Relaxed structures from a DFT study of Nb in place of Ti at the 180° domain wall on (100) in tetragonal BaTiO3

They can include metastable forms and reference structures, such as a clean host or a free molecule. Learned potentials proposed many of the starting structures, and made any amorphous part.

The defect with the wall at one place (Ba36NbO108Ti35, charge +1), relaxed in r2SCAN+rVV10:
180
Lattice="8.3186 0 0 0 7.8106 0 -0.0004 0 35.1627" pbc="T T T"
Ba 4.151 0.02 0.01
Ba 8.309 0.019 0.01
O 2.069 1.971 0.002
O 6.228 1.971 0.002
Ba 4.151 3.923 0.01
Ba 8.309 3.924 0.01
O 2.069 5.876 0.002
O 6.228 5.876 0.002
O 2.119 0.018 1.954
O 6.278 0.018 1.954
O 0.108 1.971 1.962
Ti 1.937 1.972 1.964
O 4.267 1.971 1.962
Ti 6.096 1.972 1.965
O 2.119 3.924 1.954
O 6.278 3.923 1.954
O 0.108 5.876 1.963
Ti 1.937 5.877 1.966
O 4.267 5.876 1.962
Ti 6.096 5.877 1.964
Ba 4.091 0.019 3.911
Ba 8.25 0.019 3.911
O 2.116 1.971 3.911
O 6.276 1.971 3.911
Ba 4.091 3.924 3.911
Ba 8.25 3.924 3.911
O 2.116 5.876 3.911
O 6.276 5.876 3.911
O 2.112 0.018 5.864
O 6.271 0.019 5.864
O 0.108 1.971 5.862
Ti 1.931 1.971 5.858
O 4.267 1.971 5.862
Ti 6.09 1.971 5.857
O 2.112 3.924 5.864
O 6.271 3.924 5.864
O 0.108 5.877 5.862
Ti 1.931 5.876 5.856
O 4.267 5.876 5.862
Ti 6.09 5.876 5.858
Ba 4.092 0.019 7.809
Ba 8.25 0.019 7.809
O 2.117 1.971 7.817
O 6.276 1.971 7.817
Ba 4.092 3.923 7.809
Ba 8.25 3.923 7.809
O 2.117 5.876 7.817
O 6.276 5.876 7.817
Ti 1.938 5.877 9.745
O 2.12 0.018 9.774
O 6.28 0.018 9.773
O 0.108 1.971 9.762
Ti 1.938 1.971 9.753
O 4.268 1.971 9.762
Ti 6.098 1.972 9.751
O 2.12 3.924 9.774
O 6.28 3.923 9.773
O 0.11 5.876 9.761
O 4.268 5.876 9.762
Ti 6.097 5.877 9.752
Ba 4.153 0.021 11.71
Ba 8.31 0.02 11.71
O 2.069 1.971 11.727
O 6.228 1.97 11.726
Ba 4.153 3.922 11.71
Ba 8.31 3.923 11.71
O 2.069 5.876 11.727
O 6.229 5.875 11.726
Ti 2.199 5.877 13.639
O 2.018 0.017 13.68
O 6.178 0.017 13.678
Ti 2.199 1.971 13.658
O 4.029 1.971 13.676
Ti 6.358 1.973 13.652
O 8.189 1.971 13.677
O 2.018 3.925 13.68
O 6.178 3.922 13.678
O 4.028 5.876 13.675
Ti 6.36 5.878 13.655
O 8.19 5.876 13.677
Ba 0.039 0.022 15.611
Ba 4.201 0.02 15.61
O 2.018 1.971 15.64
O 6.173 1.97 15.634
Ba 0.039 3.921 15.611
Ba 4.201 3.922 15.61
O 2.017 5.876 15.637
O 6.174 5.875 15.637
Ti 2.194 5.877 17.522
O 2.016 0.016 17.596
O 6.174 0.018 17.587
Ti 2.196 1.972 17.566
O 4.025 1.971 17.581
Ti 6.349 1.972 17.552
O 8.178 1.971 17.574
O 2.016 3.925 17.595
O 6.174 3.923 17.587
O 4.018 5.876 17.586
Ti 6.357 5.877 17.557
O 8.181 5.876 17.578
Ba 0.003 0.04 19.501
Ba 4.218 0.033 19.507
O 6.17 1.97 19.541
Ba 0.003 3.902 19.501
Ba 4.218 3.909 19.507
O 1.989 5.876 19.539
O 2.009 1.971 19.551
O 6.179 5.876 19.551
O 1.993 0.026 21.493
O 6.179 0.01 21.493
Ti 2.191 1.971 21.493
O 4.009 1.971 21.493
Ti 6.357 1.972 21.493
O 8.178 1.971 21.493
O 1.994 3.916 21.493
O 6.179 3.931 21.493
Nb 2.133 5.876 21.493
O 4.031 5.876 21.493
Ti 6.358 5.877 21.492
O 8.23 5.876 21.493
O 2.008 1.97 23.435
O 6.169 1.97 23.445
O 1.988 5.876 23.447
O 6.178 5.876 23.435
Ba 0.001 0.04 23.484
Ba 4.217 0.033 23.478
Ba 0.002 3.902 23.484
Ba 4.217 3.909 23.478
O 2.014 0.015 25.39
O 6.173 0.017 25.398
Ti 2.194 1.973 25.419
O 4.023 1.971 25.405
Ti 6.347 1.972 25.433
O 8.176 1.971 25.412
O 2.014 3.925 25.39
O 6.173 3.923 25.398
O 4.016 5.876 25.4
Ti 6.355 5.878 25.427
O 8.179 5.876 25.408
Ti 2.192 5.878 25.463
O 2.015 1.97 27.345
O 2.013 5.875 27.348
O 6.17 5.875 27.348
Ba 0.037 0.022 27.373
Ba 4.199 0.021 27.375
O 6.169 1.97 27.351
Ba 0.037 3.921 27.373
Ba 4.199 3.923 27.375
O 2.02 0.016 29.301
O 6.179 0.017 29.304
Ti 2.2 1.973 29.327
O 4.024 1.971 29.311
Ti 6.359 1.973 29.332
O 8.184 1.971 29.311
O 2.02 3.924 29.301
O 6.179 3.923 29.304
Ti 2.2 5.878 29.346
O 4.023 5.876 29.313
Ti 6.361 5.879 29.329
O 8.185 5.876 29.31
Ba 0.042 0.02 31.272
Ba 4.204 0.02 31.273
O 2.018 1.97 31.255
O 6.178 1.97 31.256
Ba 0.042 3.923 31.272
Ba 4.204 3.923 31.273
O 2.018 5.876 31.255
O 6.178 5.876 31.256
O 2.019 0.017 33.213
O 6.178 0.018 33.213
Ti 2.2 1.972 33.225
O 4.029 1.971 33.212
Ti 6.36 1.972 33.228
O 8.189 1.971 33.212
O 2.019 3.924 33.213
O 6.178 3.923 33.213
Ti 2.2 5.878 33.233
O 4.029 5.877 33.212
Ti 6.36 5.877 33.226
O 8.19 5.876 33.212

The defect with the wall at one place (Ba36NbO108Ti35, charge +1), relaxed in r2SCAN+rVV10:
180
Lattice="8.3186 0 0 0 7.8106 0 -0.0004 0 35.1627" pbc="T T T"
O 2.059 1.97 0.004
O 6.218 1.971 0.002
O 2.059 5.876 0.003
O 6.218 5.876 0.003
Ti 1.929 1.973 1.935
Ti 6.088 1.972 1.929
Ti 1.929 5.878 1.915
Ti 6.087 5.877 1.932
O 2.11 0.017 1.957
O 6.268 0.018 1.954
O 0.099 1.971 1.953
O 4.258 1.971 1.953
O 2.11 3.924 1.957
O 6.268 3.924 1.954
O 0.1 5.877 1.951
O 4.257 5.877 1.954
Ba 4.089 0.022 3.888
Ba 8.246 0.021 3.887
O 2.11 1.971 3.917
O 6.274 1.971 3.911
Ba 4.089 3.921 3.888
Ba 8.246 3.922 3.887
O 2.111 5.876 3.914
O 6.273 5.877 3.914
Ti 1.933 1.971 5.843
Ti 6.098 1.971 5.828
Ti 1.935 5.876 5.799
Ti 6.09 5.877 5.834
O 2.113 0.017 5.872
O 6.273 0.019 5.864
O 0.104 1.972 5.857
O 4.269 1.972 5.851
O 2.113 3.927 5.872
O 6.273 3.924 5.864
O 0.111 5.877 5.863
O 4.266 5.877 5.855
Ba 4.126 0.041 7.778
Ba 8.229 0.033 7.784
O 2.119 1.972 7.827
O 6.277 1.971 7.818
Ba 4.126 3.903 7.778
Ba 8.229 3.909 7.784
O 2.14 5.877 7.816
O 6.268 5.876 7.828
O 2.135 0.027 9.769
O 6.269 0.01 9.77
O 0.119 1.971 9.769
Ti 1.937 1.972 9.769
O 4.269 1.971 9.77
Ti 6.09 1.973 9.769
O 2.135 3.917 9.769
O 6.269 3.931 9.77
O 0.098 5.877 9.769
Nb 1.995 5.877 9.769
O 4.217 5.877 9.769
Ti 6.088 5.878 9.769
O 2.12 1.972 11.712
O 6.278 1.97 11.721
O 2.14 5.878 11.723
O 6.268 5.875 11.712
Ba 4.127 0.042 11.761
Ba 8.23 0.034 11.755
Ba 4.127 3.904 11.761
Ba 8.23 3.909 11.755
O 2.114 0.018 13.667
O 6.275 0.017 13.675
O 0.105 1.971 13.681
Ti 1.935 1.971 13.695
O 4.271 1.972 13.688
Ti 6.1 1.974 13.71
O 2.114 3.927 13.667
O 6.275 3.922 13.675
O 0.112 5.876 13.676
Ti 1.936 5.876 13.741
O 4.268 5.877 13.685
Ti 6.092 5.879 13.704
Ba 4.092 0.023 15.65
O 2.114 1.972 15.622
O 6.278 1.97 15.628
Ba 4.092 3.922 15.65
O 2.115 5.878 15.625
O 6.277 5.875 15.625
Ba 8.248 0.021 15.651
Ba 8.248 3.922 15.651
O 2.109 0.018 17.578
O 6.268 0.018 17.581
O 0.105 1.971 17.588
Ti 1.929 1.971 17.603
O 4.264 1.972 17.587
Ti 6.088 1.973 17.609
O 2.109 3.926 17.578
O 6.268 3.923 17.581
O 0.106 5.877 17.59
Ti 1.929 5.877 17.623
O 4.262 5.877 17.587
Ti 6.087 5.878 17.606
Ba 4.087 0.02 19.548
Ba 8.244 0.02 19.549
O 2.111 1.971 19.531
O 6.27 1.971 19.533
Ba 4.087 3.923 19.548
Ba 8.244 3.923 19.549
O 2.111 5.877 19.532
O 6.27 5.876 19.533
O 2.11 0.018 21.489
O 6.269 0.019 21.49
O 0.1 1.972 21.488
Ti 1.93 1.973 21.502
O 4.259 1.971 21.489
Ti 6.088 1.972 21.504
O 2.11 3.924 21.489
O 6.27 3.924 21.49
O 0.101 5.877 21.489
Ti 1.929 5.878 21.51
O 4.258 5.877 21.489
Ti 6.088 5.878 21.503
Ba 4.14 0.02 23.449
Ba 8.298 0.02 23.449
O 2.061 1.971 23.441
O 6.22 1.971 23.442
Ba 4.14 3.924 23.449
Ba 8.298 3.924 23.449
O 2.061 5.876 23.442
O 6.22 5.876 23.442
O 2.011 0.018 25.394
O 6.17 0.018 25.394
Ti 2.193 1.973 25.403
O 4.022 1.971 25.402
Ti 6.352 1.974 25.404
O 8.181 1.972 25.402
O 2.011 3.924 25.394
O 6.17 3.923 25.394
Ti 2.193 5.879 25.406
O 4.021 5.877 25.402
Ti 6.353 5.879 25.403
O 8.182 5.877 25.402
Ba 0.038 0.021 27.35
Ba 4.199 0.02 27.35
Ba 0.038 3.925 27.35
Ba 4.199 3.925 27.35
O 2.013 1.97 27.35
O 6.172 1.97 27.35
O 2.013 5.876 27.351
O 6.172 5.875 27.351
O 2.017 0.017 29.304
O 6.176 0.017 29.303
Ti 2.198 1.974 29.298
O 4.021 1.971 29.301
Ti 6.357 1.974 29.297
O 8.181 1.971 29.301
O 2.017 3.923 29.304
O 6.176 3.922 29.303
Ti 2.198 5.879 29.295
O 4.021 5.876 29.301
Ti 6.358 5.88 29.297
O 8.181 5.877 29.301
Ba 0.037 0.021 31.248
Ba 4.197 0.021 31.248
Ba 0.037 3.925 31.248
Ba 4.197 3.925 31.248
O 2.012 1.97 31.256
O 6.171 1.97 31.256
O 2.011 5.876 31.256
O 6.171 5.875 31.256
O 2.008 0.017 33.214
O 6.167 0.018 33.213
Ti 2.19 1.973 33.193
O 4.019 1.972 33.202
Ti 6.349 1.973 33.19
O 8.179 1.972 33.201
O 2.008 3.924 33.214
O 6.167 3.923 33.213
Ti 2.19 5.879 33.184
O 4.019 5.877 33.201
Ti 6.35 5.878 33.192
O 8.179 5.877 33.202
Ba 4.136 0.02 35.149
Ba 8.293 0.021 35.149
Ba 4.136 3.924 35.149
Ba 8.293 3.923 35.149

The defect with the wall at one place (Ba36NbO108Ti35, charge +1), relaxed in r2SCAN+rVV10:
180
Lattice="8.3186 0 0 0 7.8106 0 -0.0004 0 35.1627" pbc="T T T"
Ba 4.147 0.02 0.001
Ba 8.306 0.02 0.001
O 2.067 1.971 0.002
O 6.227 1.972 0.001
Ba 4.147 3.925 0.001
Ba 8.306 3.925 0.001
O 2.068 5.877 0.002
O 6.227 5.877 0.001
Ti 1.935 5.878 1.949
O 2.116 0.019 1.954
O 6.275 0.019 1.953
O 0.106 1.972 1.958
Ti 1.935 1.973 1.951
O 4.265 1.972 1.958
Ti 6.094 1.973 1.951
O 2.116 3.924 1.954
O 6.275 3.924 1.953
O 0.106 5.877 1.958
O 4.264 5.877 1.958
Ti 6.093 5.878 1.951
Ba 4.089 0.02 3.902
Ba 8.248 0.02 3.902
O 2.114 1.972 3.911
O 6.274 1.972 3.91
Ba 4.089 3.924 3.902
Ba 8.248 3.924 3.902
O 2.115 5.877 3.911
O 6.274 5.877 3.91
Ti 1.93 1.972 5.846
Ti 6.089 1.971 5.844
Ti 1.93 5.877 5.839
Ti 6.089 5.877 5.845
O 2.111 0.019 5.864
O 6.27 0.02 5.863
O 0.106 1.972 5.858
O 4.266 1.972 5.858
O 2.111 3.925 5.864
O 6.27 3.925 5.863
O 0.107 5.877 5.858
O 4.265 5.878 5.858
Ba 4.091 0.021 7.801
Ba 8.249 0.021 7.801
O 2.115 1.972 7.818
O 6.275 1.972 7.817
Ba 4.091 3.924 7.801
Ba 8.249 3.924 7.801
O 2.116 5.878 7.817
O 6.274 5.877 7.817
Ti 1.938 1.972 9.745
Ti 6.097 1.973 9.74
Ti 1.938 5.878 9.726
Ti 6.095 5.878 9.742
O 2.12 0.018 9.775
O 6.279 0.019 9.774
O 0.108 1.972 9.76
O 4.266 1.972 9.758
O 2.12 3.926 9.775
O 6.279 3.924 9.774
O 0.109 5.877 9.758
O 4.266 5.877 9.759
Ba 4.153 0.023 11.703
Ba 8.309 0.022 11.701
O 2.069 1.973 11.731
O 6.224 1.971 11.726
Ba 4.153 3.922 11.703
Ba 8.309 3.923 11.701
O 2.069 5.878 11.727
O 6.226 5.876 11.729
Ti 6.351 1.974 13.645
Ti 2.195 5.876 13.615
O 2.018 0.018 13.685
O 6.176 0.017 13.678
Ti 2.197 1.971 13.66
O 4.032 1.972 13.677
O 8.186 1.972 13.67
O 2.017 3.928 13.685
O 6.176 3.923 13.678
O 4.025 5.877 13.682
Ti 6.359 5.88 13.65
O 8.189 5.878 13.674
Ba 0.008 0.042 15.595
Ba 4.223 0.034 15.601
O 2.016 1.973 15.644
O 6.177 1.97 15.635
Ba 0.008 3.904 15.595
Ba 4.223 3.909 15.601
O 1.996 5.879 15.633
O 6.186 5.875 15.646
O 1.998 0.028 17.587
O 6.184 0.01 17.587
Ti 2.196 1.971 17.587
O 4.014 1.972 17.587
Ti 6.362 1.975 17.586
O 8.183 1.973 17.587
O 1.998 3.917 17.587
O 6.183 3.931 17.587
Nb 2.138 5.877 17.587
O 4.035 5.877 17.587
Ti 6.364 5.88 17.586
O 8.235 5.878 17.587
O 2.013 1.972 19.529
O 6.174 1.971 19.539
O 1.993 5.878 19.541
O 6.183 5.876 19.529
Ba 0.006 0.042 19.578
Ba 4.222 0.034 19.572
Ba 0.006 3.903 19.578
Ba 4.221 3.91 19.572
O 2.017 0.017 21.484
O 6.176 0.019 21.493
Ti 2.197 1.973 21.514
O 4.026 1.972 21.499
Ti 6.351 1.972 21.527
O 8.18 1.972 21.505
O 2.018 3.927 21.484
O 6.176 3.924 21.493
O 4.019 5.877 21.494
Ti 6.359 5.877 21.521
O 8.183 5.877 21.502
Ti 2.195 5.878 21.556
O 2.017 1.972 23.439
O 6.172 1.971 23.445
O 2.015 5.877 23.443
O 6.173 5.877 23.442
Ba 0.039 0.023 23.467
Ba 4.202 0.022 23.468
Ba 0.039 3.922 23.467
Ba 4.202 3.924 23.468
O 2.021 0.018 25.395
O 6.181 0.018 25.397
Ti 2.201 1.973 25.422
O 4.026 1.972 25.405
Ti 6.361 1.974 25.425
O 8.185 1.972 25.404
O 2.021 3.925 25.395
O 6.181 3.924 25.397
Ti 2.201 5.879 25.438
O 4.024 5.877 25.407
Ti 6.362 5.879 25.423
O 8.187 5.877 25.405
O 2.018 1.971 27.348
O 6.177 1.971 27.35
O 2.018 5.877 27.35
O 6.178 5.876 27.349
Ba 0.044 0.022 27.365
Ba 4.206 0.021 27.366
Ba 0.044 3.925 27.365
Ba 4.206 3.925 27.366
O 2.024 0.018 29.303
O 6.184 0.018 29.303
Ti 2.205 1.974 29.319
O 4.028 1.972 29.308
Ti 6.364 1.975 29.321
O 8.188 1.972 29.308
O 2.024 3.924 29.303
O 6.184 3.923 29.303
Ti 2.204 5.879 29.325
O 4.027 5.877 29.308
Ti 6.365 5.881 29.319
O 8.188 5.877 29.308
Ba 0.045 0.021 31.264
Ba 4.206 0.021 31.264
O 2.02 1.971 31.255
O 6.18 1.971 31.255
Ba 0.045 3.925 31.264
Ba 4.206 3.925 31.264
O 2.02 5.877 31.256
O 6.18 5.876 31.255
O 2.018 0.018 33.213
O 6.178 0.019 33.212
Ti 2.2 1.974 33.213
O 4.029 1.972 33.208
Ti 6.359 1.973 33.214
O 8.188 1.972 33.208
O 2.018 3.924 33.213
O 6.178 3.924 33.212
Ti 2.2 5.879 33.215
O 4.029 5.878 33.208
Ti 6.36 5.878 33.214
O 8.189 5.877 33.208

The defect with the wall at one place (Ba36NbO108Ti35, charge +1), relaxed in r2SCAN+rVV10:
180
Lattice="8.3186 0 0 0 7.8106 0 -0.0004 0 35.1627" pbc="T T T"
Ba 4.146 0.02 0.001
Ba 8.304 0.02 0.001
O 2.066 1.971 0.002
O 6.226 1.972 0.001
Ba 4.146 3.925 0.001
Ba 8.304 3.925 0.002
O 2.066 5.877 0.002
O 6.226 5.877 0.002
Ti 1.932 5.878 1.949
O 2.114 0.019 1.954
O 6.273 0.019 1.953
O 0.103 1.972 1.958
Ti 1.932 1.973 1.951
O 4.262 1.972 1.958
Ti 6.091 1.973 1.951
O 2.114 3.924 1.954
O 6.273 3.924 1.953
O 0.104 5.877 1.958
O 4.262 5.877 1.958
Ti 6.091 5.878 1.951
Ba 4.086 0.02 3.902
Ba 8.244 0.02 3.902
O 2.111 1.972 3.911
O 6.27 1.972 3.91
Ba 4.086 3.924 3.902
Ba 8.244 3.924 3.902
O 2.111 5.877 3.911
O 6.27 5.877 3.91
Ti 1.926 1.972 5.846
Ti 6.085 1.971 5.845
Ti 1.925 5.877 5.839
Ti 6.084 5.877 5.846
O 2.106 0.019 5.863
O 6.266 0.02 5.863
O 0.102 1.972 5.858
O 4.261 1.972 5.858
O 2.106 3.925 5.863
O 6.265 3.925 5.863
O 0.102 5.877 5.857
O 4.261 5.878 5.858
Ba 4.085 0.02 7.8
Ba 8.243 0.021 7.8
O 2.112 1.972 7.818
O 6.27 1.972 7.816
Ba 4.085 3.924 7.8
Ba 8.242 3.923 7.8
O 2.112 5.878 7.817
O 6.27 5.877 7.817
Ti 1.928 1.972 9.744
Ti 6.085 1.973 9.74
Ti 1.927 5.877 9.726
Ti 6.085 5.878 9.742
O 2.107 0.019 9.771
O 6.266 0.019 9.769
O 0.103 1.972 9.761
O 4.261 1.972 9.761
O 2.107 3.926 9.771
O 6.266 3.924 9.769
O 0.104 5.877 9.759
O 4.261 5.877 9.761
Ba 4.089 0.022 11.7
Ba 8.245 0.023 11.697
O 2.112 1.973 11.727
O 6.271 1.971 11.722
Ba 4.09 3.924 11.7
Ba 8.245 3.921 11.697
O 2.113 5.878 11.723
O 6.27 5.876 11.725
Ti 6.097 1.974 13.64
Ti 1.932 5.876 13.608
Ti 6.095 5.88 13.645
O 2.119 0.017 13.686
O 6.274 0.018 13.678
O 0.103 1.972 13.662
Ti 1.939 1.971 13.652
O 4.263 1.972 13.663
O 2.119 3.929 13.686
O 6.274 3.922 13.678
O 0.104 5.877 13.661
O 4.264 5.877 13.673
Ba 4.175 0.037 15.599
Ba 8.28 0.039 15.591
O 2.067 1.973 15.641
O 6.223 1.97 15.632
Ba 4.174 3.908 15.599
Ba 8.28 3.906 15.591
O 2.061 5.878 15.629
O 6.236 5.875 15.642
O 1.999 0.028 17.583
O 6.185 0.009 17.583
Ti 2.198 1.972 17.587
O 4.021 1.972 17.59
Ti 6.364 1.974 17.586
O 8.189 1.972 17.587
O 1.999 3.917 17.583
O 6.184 3.931 17.583
Nb 2.137 5.877 17.586
O 4.042 5.878 17.591
Ti 6.362 5.88 17.585
O 8.246 5.878 17.585
O 2.018 1.972 19.528
O 6.18 1.971 19.538
O 2.002 5.878 19.541
O 6.192 5.876 19.527
Ba 0.01 0.041 19.577
Ba 4.226 0.034 19.571
Ba 0.01 3.903 19.577
Ba 4.226 3.91 19.571
O 2.022 0.017 21.484
O 6.181 0.019 21.492
Ti 2.202 1.973 21.514
O 4.031 1.972 21.499
Ti 6.355 1.972 21.527
O 8.184 1.972 21.506
O 2.022 3.927 21.484
O 6.181 3.925 21.492
O 4.025 5.877 21.495
Ti 6.363 5.878 21.522
O 8.188 5.877 21.502
Ti 2.201 5.878 21.557
O 2.021 1.972 23.439
O 6.175 1.971 23.445
O 2.019 5.877 23.443
O 6.177 5.877 23.442
Ba 0.043 0.023 23.467
Ba 4.206 0.022 23.468
Ba 0.043 3.922 23.468
Ba 4.206 3.923 23.468
O 2.024 0.018 25.395
O 6.184 0.018 25.398
Ti 2.204 1.974 25.422
O 4.029 1.972 25.405
Ti 6.363 1.974 25.426
O 8.188 1.972 25.405
O 2.024 3.925 25.395
O 6.184 3.924 25.398
Ti 2.204 5.879 25.439
O 4.028 5.877 25.407
Ti 6.365 5.879 25.423
O 8.19 5.877 25.405
O 2.02 1.971 27.348
O 2.019 5.877 27.35
O 6.18 5.876 27.349
Ba 0.046 0.022 27.365
Ba 4.208 0.021 27.366
O 6.179 1.971 27.35
Ba 0.046 3.925 27.365
Ba 4.207 3.925 27.366
O 2.025 0.018 29.303
O 6.185 0.018 29.303
Ti 2.205 1.974 29.319
O 4.029 1.972 29.308
Ti 6.365 1.975 29.321
O 8.189 1.972 29.308
O 2.025 3.924 29.303
O 6.185 3.923 29.303
Ti 2.205 5.879 29.326
O 4.028 5.877 29.309
Ti 6.366 5.88 29.319
O 8.19 5.877 29.308
Ba 0.045 0.021 31.264
Ba 4.206 0.021 31.264
O 2.02 1.971 31.255
O 6.179 1.971 31.255
Ba 0.045 3.925 31.264
Ba 4.206 3.925 31.264
O 2.02 5.877 31.256
O 6.18 5.876 31.255
O 2.018 0.018 33.213
O 6.177 0.019 33.212
Ti 2.199 1.974 33.214
O 4.028 1.972 33.208
Ti 6.359 1.973 33.215
O 8.188 1.972 33.208
O 2.017 3.924 33.213
O 6.177 3.924 33.212
Ti 2.199 5.879 33.215
O 4.028 5.877 33.208
Ti 6.359 5.878 33.214
O 8.188 5.878 33.208

The defect with the wall at one place (Ba36NbO108Ti35, charge +1), relaxed in r2SCAN+rVV10:
180
Lattice="8.3186 0 0 0 7.8106 0 -0.0004 0 35.1627" pbc="T T T"
Ba 4.146 0.02 0.002
Ba 8.304 0.02 0.003
O 2.065 1.971 0.003
O 6.224 1.972 0.002
Ba 4.146 3.925 0.002
Ba 8.304 3.925 0.003
O 2.065 5.877 0.003
O 6.225 5.877 0.002
O 2.113 0.019 1.954
O 6.272 0.019 1.954
O 0.102 1.972 1.959
Ti 1.932 1.973 1.953
O 4.262 1.972 1.958
Ti 6.091 1.973 1.952
O 2.113 3.924 1.954
O 6.272 3.924 1.954
O 0.103 5.877 1.958
Ti 1.932 5.878 1.951
O 4.261 5.877 1.958
Ti 6.09 5.878 1.952
Ba 4.085 0.02 3.903
Ba 8.244 0.02 3.903
O 2.11 1.972 3.912
O 6.27 1.972 3.911
Ba 4.085 3.924 3.903
Ba 8.244 3.924 3.903
O 2.111 5.877 3.912
O 6.27 5.877 3.911
Ti 1.925 1.972 5.848
Ti 6.084 1.972 5.846
Ti 1.925 5.877 5.84
Ti 6.084 5.877 5.847
O 2.106 0.019 5.864
O 6.265 0.02 5.863
O 0.101 1.972 5.859
O 4.261 1.972 5.858
O 2.106 3.925 5.864
O 6.265 3.925 5.863
O 0.102 5.877 5.858
O 4.26 5.877 5.859
Ba 4.085 0.021 7.801
Ba 8.242 0.021 7.801
O 2.111 1.972 7.819
O 6.27 1.972 7.817
Ba 4.085 3.924 7.801
Ba 8.242 3.924 7.801
O 2.111 5.878 7.817
O 6.269 5.877 7.817
Ti 1.926 1.972 9.746
Ti 6.086 1.973 9.741
Ti 1.926 5.877 9.727
Ti 6.084 5.878 9.743
O 2.106 0.019 9.771
O 6.265 0.018 9.77
O 0.102 1.972 9.761
O 4.261 1.972 9.762
O 2.106 3.926 9.771
O 6.265 3.924 9.77
O 0.103 5.877 9.759
O 4.26 5.877 9.762
Ba 4.087 0.023 11.699
Ba 8.244 0.021 11.698
O 2.11 1.973 11.727
O 6.274 1.971 11.722
Ba 4.087 3.922 11.699
Ba 8.244 3.923 11.698
O 2.111 5.878 11.723
O 6.272 5.876 11.725
Ti 6.095 1.974 13.639
Ti 1.93 5.876 13.61
Ti 6.087 5.879 13.644
O 2.109 0.019 13.683
O 6.269 0.017 13.675
O 0.1 1.972 13.668
Ti 1.929 1.971 13.654
O 4.266 1.972 13.661
O 2.109 3.928 13.682
O 6.269 3.923 13.675
O 0.106 5.877 13.672
O 4.262 5.877 13.665
Ba 4.121 0.042 15.589
Ba 8.224 0.033 15.596
O 2.113 1.974 15.637
O 6.269 1.97 15.629
Ba 4.121 3.904 15.589
Ba 8.224 3.91 15.596
O 2.129 5.879 15.625
O 6.258 5.875 15.64
O 2.131 0.028 17.584
O 6.265 0.01 17.584
O 0.11 1.972 17.576
Ti 1.933 1.972 17.581
O 4.26 1.972 17.58
Ti 6.086 1.974 17.58
O 2.132 3.917 17.583
O 6.265 3.931 17.584
O 0.088 5.878 17.576
Nb 1.994 5.878 17.581
O 4.203 5.878 17.582
Ti 6.088 5.879 17.581
O 2.064 1.973 19.525
O 6.227 1.971 19.535
O 2.07 5.878 19.538
O 6.213 5.876 19.525
Ba 4.17 0.039 19.576
Ba 8.275 0.037 19.568
Ba 4.17 3.906 19.576
Ba 8.275 3.907 19.568
O 2.012 0.016 21.48
O 6.175 0.019 21.489
Ti 2.192 1.973 21.515
O 4.027 1.972 21.505
Ti 6.353 1.972 21.527
O 8.187 1.972 21.504
O 2.012 3.928 21.48
O 6.175 3.924 21.489
O 4.027 5.877 21.506
Ti 6.355 5.878 21.521
O 8.186 5.877 21.493
Ti 2.198 5.878 21.559
O 2.018 1.972 23.439
O 6.178 1.971 23.445
O 2.017 5.877 23.445
O 6.18 5.877 23.442
Ba 0.041 0.022 23.466
Ba 4.204 0.023 23.47
Ba 0.041 3.923 23.466
Ba 4.204 3.922 23.47
O 2.023 0.018 25.396
O 6.183 0.018 25.397
Ti 2.202 1.973 25.423
O 4.027 1.972 25.406
Ti 6.364 1.974 25.427
O 8.188 1.972 25.406
O 2.023 3.925 25.396
O 6.183 3.924 25.397
Ti 2.203 5.879 25.44
O 4.027 5.878 25.407
Ti 6.365 5.879 25.425
O 8.189 5.877 25.406
O 2.019 1.971 27.349
O 6.179 5.876 27.35
Ba 0.045 0.022 27.367
Ba 4.207 0.022 27.367
O 6.179 1.971 27.35
Ba 0.045 3.925 27.367
Ba 4.207 3.925 27.367
O 2.019 5.877 27.351
O 2.025 0.018 29.304
O 6.184 0.018 29.304
Ti 2.205 1.974 29.32
O 4.029 1.972 29.309
Ti 6.364 1.975 29.322
O 8.188 1.972 29.309
O 2.024 3.924 29.304
O 6.184 3.923 29.304
Ti 2.205 5.879 29.327
O 4.028 5.877 29.31
Ti 6.365 5.88 29.321
O 8.189 5.877 29.309
Ba 0.045 0.021 31.265
Ba 4.205 0.021 31.265
O 2.02 1.971 31.256
O 6.179 1.971 31.256
Ba 0.045 3.925 31.265
Ba 4.205 3.925 31.265
O 2.019 5.877 31.257
O 6.179 5.876 31.256
O 2.017 0.018 33.214
O 6.176 0.019 33.213
Ti 2.199 1.974 33.215
O 4.028 1.972 33.209
Ti 6.358 1.973 33.216
O 8.187 1.972 33.209
O 2.017 3.924 33.214
O 6.176 3.924 33.213
Ti 2.199 5.879 33.217
O 4.027 5.877 33.209
Ti 6.358 5.878 33.215
O 8.187 5.878 33.209
